Relaxed crystal structures

CoMnS2 (R-3m), relaxed in r2SCAN:
{"group": "R-3m", "cell": {"a": 3.561, "c": 17.449}, "sites": [["Mn", "3a", 0, 0, 0], ["Co", "3b", 0, 0, 0.5], ["S", "6c", 0, 0, 0.2468]]}

AgCrS2 (R-3m), relaxed in r2SCAN:
{"group": "R-3m", "cell": {"a": 3.527, "c": 21.804}, "sites": [["Ag", "3a", 0, 0, 0], ["Cr", "3b", 0, 0, 0.5], ["S", "6c", "-1/3", "1/3", 0.225]]}

NaCrTe2 (R-3m), relaxed in r2SCAN:
{"group": "R-3m", "cell": {"a": 4.079, "c": 21.996}, "sites": [["Na", "3a", 0, 0, 0], ["Cr", "3b", 0, 0, 0.5], ["Te", "6c", 0, 0, 0.2338]]}
